Relaxed structures from a DFT study of an interstitial N2 molecule in amorphous Ga2O3

They can include metastable forms and reference structures, such as a clean host or a free molecule. Learned potentials proposed many of the starting structures, and made any amorphous part.

A periodic cell (Ga72N2O108), relaxed in r2SCAN:
182
Lattice="12.9577 0 0 0 12.9577 0 0 0 12.9577" pbc="T T T"
O 3.513 0.442 0.028
Ga 9.08 2.052 0.081
O 1.581 5.295 0.232
O 11.73 12.291 0.209
O 8.069 7.126 0.31
O 10.398 8.985 0.337
Ga 8.091 11.865 0.375
O 10.563 3.089 0.594
O 0.14 7.769 0.635
O 2.94 8.139 0.65
O 4.965 10.914 0.609
Ga 3.96 2.076 0.697
O 2.356 2.936 0.714
Ga 0.558 11.974 0.655
O 9.221 0.47 0.856
O 8.044 3.383 0.871
Ga 6.259 3.786 0.885
Ga 9.534 4.679 0.932
O 5.81 8.277 0.917
O 11.442 5.495 1.003
Ga 1.433 8.715 1.521
O 1.04 10.437 1.587
O 6.238 5.459 1.67
O 9.222 11.1 1.757
O 6.926 12.359 1.833
Ga 1.696 4.334 1.882
Ga 4.331 8.357 1.912
Ga 10.643 12.507 1.892
O 5.271 2.486 2.012
Ga 12.392 6.693 1.993
Ga 11.481 2.98 2.134
Ga 8.131 7.001 2.146
Ga 10.363 9.601 2.168
O 0.886 12.788 2.267
O 0.327 3.135 2.445
Ga 5.489 11.277 2.381
O 11.592 1.159 2.483
O 9.185 5.484 2.52
O 11.605 10.969 2.612
O 1.008 6.02 2.666
O 9.042 8.47 2.834
O 11.734 8.123 2.946
O 4.449 9.828 3.032
O 4.595 12.8 3.017
O 4.185 6.937 3.059
Ga 0.571 1.387 3.164
O 2.998 4.476 3.191
Ga 5.757 1.283 3.286
O 1.987 8.431 3.307
Ga 0.409 11.161 3.276
Ga 8.14 12.254 3.261
Ga 5.709 5.949 3.369
O 10.525 3.247 3.696
Ga 2.464 6.516 3.716
O 7.17 6.998 3.724
O 9.827 12.783 3.684
O 2.314 1.54 3.926
O 7.408 0.977 3.986
O 6.994 11.013 4.024
O 2.159 11.38 4.092
Ga 2.973 9.734 4.168
Ga 3.193 12.888 4.216
Ga 10.84 1.243 4.332
Ga 3.34 3.08 4.336
Ga 9.477 4.71 4.298
N 12.296 5.133 4.619
Ga 8.789 7.919 4.629
O 7.917 3.79 4.654
N 0.284 4.597 4.735
Ga 11.858 8.636 4.689
O 12.653 0.801 4.76
O 4.855 2.027 4.777
O 5.27 4.937 4.826
O 0.023 10.104 4.825
O 9.74 6.379 5.12
O 10.165 9.263 5.111
Ga 8.194 2.033 5.289
O 2.624 6.66 5.527
Ga 7.297 10.661 5.764
O 4.116 12.626 5.814
O 9.874 1.63 5.875
O 2.875 3.849 5.909
Ga 6.519 4.097 5.927
O 7.716 8.693 5.881
O 3.548 9.585 5.883
Ga 3.957 5.486 6.126
O 12.027 7.621 6.189
Ga 5.465 1.025 6.38
Ga 0.356 1.085 6.507
O 6.851 2.338 6.538
O 12.701 2.902 6.468
O 10.204 4.327 6.565
Ga 0.461 10.508 6.596
Ga 10.998 6.057 6.652
Ga 4.442 11.025 6.655
O 8.805 11.185 6.726
O 6.665 12.576 6.67
O 4.821 7.143 6.775
Ga 10.142 9.914 6.817
O 1.151 12.17 6.835
Ga 6.287 8.203 6.903
O 5.946 10.061 6.891
Ga 3.156 8.126 7.09
O 1.346 8.973 7.111
O 7.314 5.138 7.215
O 2.026 1.534 7.308
Ga 10.95 2.612 7.28
O 11.679 10.841 7.332
O 4.836 4.294 7.365
O 12.736 5.614 7.396
Ga 3.296 2.98 7.514
Ga 0.459 7.339 7.498
O 11.849 0.848 7.655
Ga 0.432 3.979 7.816
O 4.527 1.555 7.941
Ga 7.927 12.331 7.988
Ga 2.43 12.844 8.038
Ga 8.988 4.724 8.071
O 2.232 6.85 8.176
O 9.826 8.943 8.328
O 3.764 11.564 8.271
O 10.15 6.231 8.375
Ga 11.275 12.303 8.433
O 9.469 2.868 8.49
O 2.145 4.104 8.506
Ga 6.117 4.727 8.708
O 6.92 7.994 8.654
O 4.161 8.756 8.814
O 9.531 12.932 8.845
O 12.144 3.254 8.976
O 12.555 7.973 9.068
Ga 8.251 9.143 9.276
O 7.594 10.882 9.31
O 7.12 0.601 9.432
Ga 2.772 5.653 9.502
Ga 10.714 7.601 9.515
Ga 5.446 1.512 9.598
O 7.846 4.924 9.566
O 4.815 5.9 9.623
Ga 3.695 10.323 9.647
Ga 5.388 7.679 9.69
O 1.667 12.729 9.694
Ga 9.356 1.632 9.801
O 1.883 9.978 9.825
O 5.594 3.335 9.909
O 11.912 11.778 10.121
Ga 0.977 8.392 10.238
Ga 0.712 11.253 10.541
O 4.266 0.525 10.621
Ga 12.476 2.493 10.566
Ga 7.591 12.147 10.646
O 9.209 8.356 10.665
O 2.072 7.02 10.838
O 10.997 1.371 10.871
O 2.977 4.418 10.938
O 4.75 10.675 11.093
Ga 2.422 0.589 11.25
O 1.241 2.046 11.23
Ga 8.158 4.319 11.22
O 8.526 2.443 11.286
Ga 4.837 4.458 11.341
O 11.516 7.014 11.272
O 6.004 8.053 11.359
O 0.033 9.535 11.427
Ga 10.944 12.553 11.535
O 12.709 4.048 11.614
O 9.19 12.052 11.582
O 6.653 4.996 12.029
O 9.652 5.043 12.04
O 1.419 12.085 12.05
Ga 1.643 3.736 12.061
Ga 11.521 5.345 12.069
O 6.671 12.632 12.129
Ga 4.831 12.292 12.19
Ga 11.892 8.471 12.384
Ga 8.758 8.645 12.429
Ga 5.765 9.611 12.449
O 4.431 5.99 12.499
Ga 2.718 6.589 12.542
O 7.6 10.088 12.53
O 5.068 3.079 12.583
Ga 6.162 6.694 12.836

A periodic cell (Ga72N2O108), relaxed in HSE06:
182
Lattice="12.9577 0 0 0 12.9577 0 0 0 12.9577" pbc="T T T"
O 3.524 0.444 0.013
Ga 9.081 2.052 0.087
O 1.607 5.298 0.244
O 11.725 12.289 0.218
O 8.065 7.141 0.312
O 10.397 8.982 0.337
Ga 8.09 11.863 0.37
O 10.556 3.088 0.613
O 0.136 7.772 0.648
O 2.938 8.135 0.646
O 4.965 10.911 0.595
Ga 3.965 2.076 0.683
O 2.365 2.939 0.711
Ga 0.546 11.971 0.668
O 8.039 3.387 0.849
O 9.217 0.47 0.857
Ga 6.255 3.787 0.881
Ga 9.532 4.674 0.932
O 5.8 8.275 0.899
O 11.443 5.499 1.009
Ga 1.438 8.715 1.514
O 1.029 10.431 1.589
O 6.226 5.453 1.664
O 9.226 11.102 1.751
O 6.926 12.341 1.825
Ga 1.703 4.327 1.886
Ga 4.331 8.349 1.903
Ga 10.637 12.506 1.895
O 5.28 2.467 1.99
Ga 12.398 6.69 2.002
Ga 11.489 2.978 2.139
Ga 8.145 7.017 2.142
Ga 10.362 9.605 2.163
O 0.865 12.776 2.282
O 0.336 3.119 2.435
Ga 5.482 11.275 2.363
O 11.588 1.16 2.492
O 9.177 5.489 2.505
O 11.6 10.964 2.615
O 1.006 6.007 2.679
O 9.057 8.472 2.845
O 4.186 6.931 3.047
O 11.737 8.112 2.958
O 4.452 9.822 3.018
O 4.596 12.791 3.011
Ga 0.571 1.381 3.171
O 3.002 4.462 3.193
Ga 5.752 1.276 3.273
O 1.999 8.426 3.293
Ga 0.405 11.145 3.278
Ga 8.136 12.258 3.251
Ga 5.716 5.954 3.36
O 10.536 3.268 3.691
Ga 2.47 6.511 3.711
O 7.173 7.006 3.705
O 9.822 12.787 3.678
O 2.315 1.525 3.922
O 7.411 0.991 3.954
O 7.001 11.029 4.029
O 2.163 11.37 4.084
Ga 2.981 9.73 4.154
Ga 3.198 12.879 4.211
Ga 10.84 1.241 4.328
Ga 3.333 3.064 4.333
Ga 9.477 4.722 4.276
Ga 8.784 7.923 4.638
O 7.929 3.802 4.652
N 0.312 4.557 4.736
N 12.341 5.115 4.668
Ga 11.853 8.628 4.696
O 12.649 0.833 4.771
O 4.845 2.007 4.759
O 5.292 4.95 4.825
O 0.015 10.101 4.829
O 9.743 6.378 5.112
O 10.167 9.248 5.136
Ga 8.188 2.04 5.264
O 2.642 6.649 5.518
Ga 7.29 10.691 5.769
O 4.124 12.616 5.803
O 9.867 1.649 5.854
O 2.897 3.84 5.903
Ga 6.533 4.107 5.924
O 7.696 8.708 5.867
O 3.532 9.576 5.875
Ga 3.975 5.484 6.119
O 12.038 7.602 6.184
Ga 5.465 1.022 6.369
Ga 0.345 1.093 6.522
O 6.843 2.342 6.502
O 12.698 2.905 6.503
O 10.205 4.335 6.58
Ga 0.445 10.504 6.599
Ga 10.999 6.054 6.658
Ga 4.409 11.018 6.652
O 8.798 11.188 6.743
O 6.689 12.595 6.655
O 4.822 7.158 6.769
Ga 10.132 9.921 6.828
O 1.129 12.167 6.842
Ga 6.275 8.232 6.902
O 5.929 10.085 6.876
Ga 3.149 8.114 7.079
O 1.336 8.975 7.117
O 7.319 5.12 7.229
O 2.021 1.525 7.319
Ga 10.942 2.616 7.262
O 11.668 10.844 7.343
O 4.837 4.303 7.364
O 12.727 5.617 7.425
Ga 3.292 2.98 7.51
Ga 0.451 7.341 7.511
O 11.828 0.846 7.651
Ga 0.421 3.984 7.849
O 4.533 1.569 7.922
Ga 7.919 12.343 7.998
Ga 8.995 4.723 8.079
Ga 2.396 12.833 8.05
O 2.227 6.852 8.172
O 9.823 8.942 8.332
O 3.731 11.556 8.264
O 10.145 6.238 8.376
Ga 11.267 12.305 8.443
O 9.493 2.87 8.495
O 2.149 4.109 8.499
O 6.912 8.021 8.648
Ga 6.117 4.718 8.709
O 4.156 8.755 8.813
O 9.525 12.945 8.867
O 12.16 3.244 9.01
O 12.552 7.971 9.081
Ga 8.253 9.15 9.277
O 7.611 10.889 9.319
O 7.081 0.579 9.421
Ga 2.778 5.658 9.494
Ga 10.71 7.601 9.517
Ga 5.429 1.507 9.586
O 7.848 4.896 9.569
O 4.819 5.904 9.613
Ga 3.687 10.318 9.645
Ga 5.389 7.682 9.683
O 1.654 12.723 9.71
Ga 9.422 1.65 9.814
O 5.58 3.331 9.905
O 1.88 9.979 9.851
O 11.908 11.778 10.129
Ga 0.973 8.394 10.246
O 4.252 0.525 10.611
Ga 12.499 2.496 10.595
Ga 0.707 11.251 10.559
Ga 7.597 12.165 10.642
O 9.212 8.363 10.664
O 2.069 7.024 10.835
O 11.026 1.365 10.89
O 2.975 4.434 10.935
O 4.742 10.673 11.086
O 1.26 2.054 11.239
Ga 8.162 4.312 11.227
Ga 2.419 0.587 11.257
O 8.555 2.438 11.284
Ga 4.838 4.462 11.334
O 11.51 7.01 11.279
O 6.006 8.056 11.349
O 0.023 9.528 11.432
Ga 10.944 12.545 11.544
O 12.717 4.048 11.643
O 9.188 12.066 11.586
O 6.656 4.998 12.022
O 9.657 5.034 12.046
Ga 1.656 3.746 12.068
Ga 11.523 5.345 12.081
O 1.401 12.097 12.063
O 6.668 12.621 12.123
Ga 4.831 12.286 12.176
Ga 11.89 8.461 12.39
Ga 8.76 8.648 12.425
Ga 5.77 9.613 12.439
O 4.439 5.999 12.477
Ga 2.728 6.589 12.53
O 7.603 10.087 12.531
O 5.063 3.095 12.581
Ga 6.166 6.697 12.824
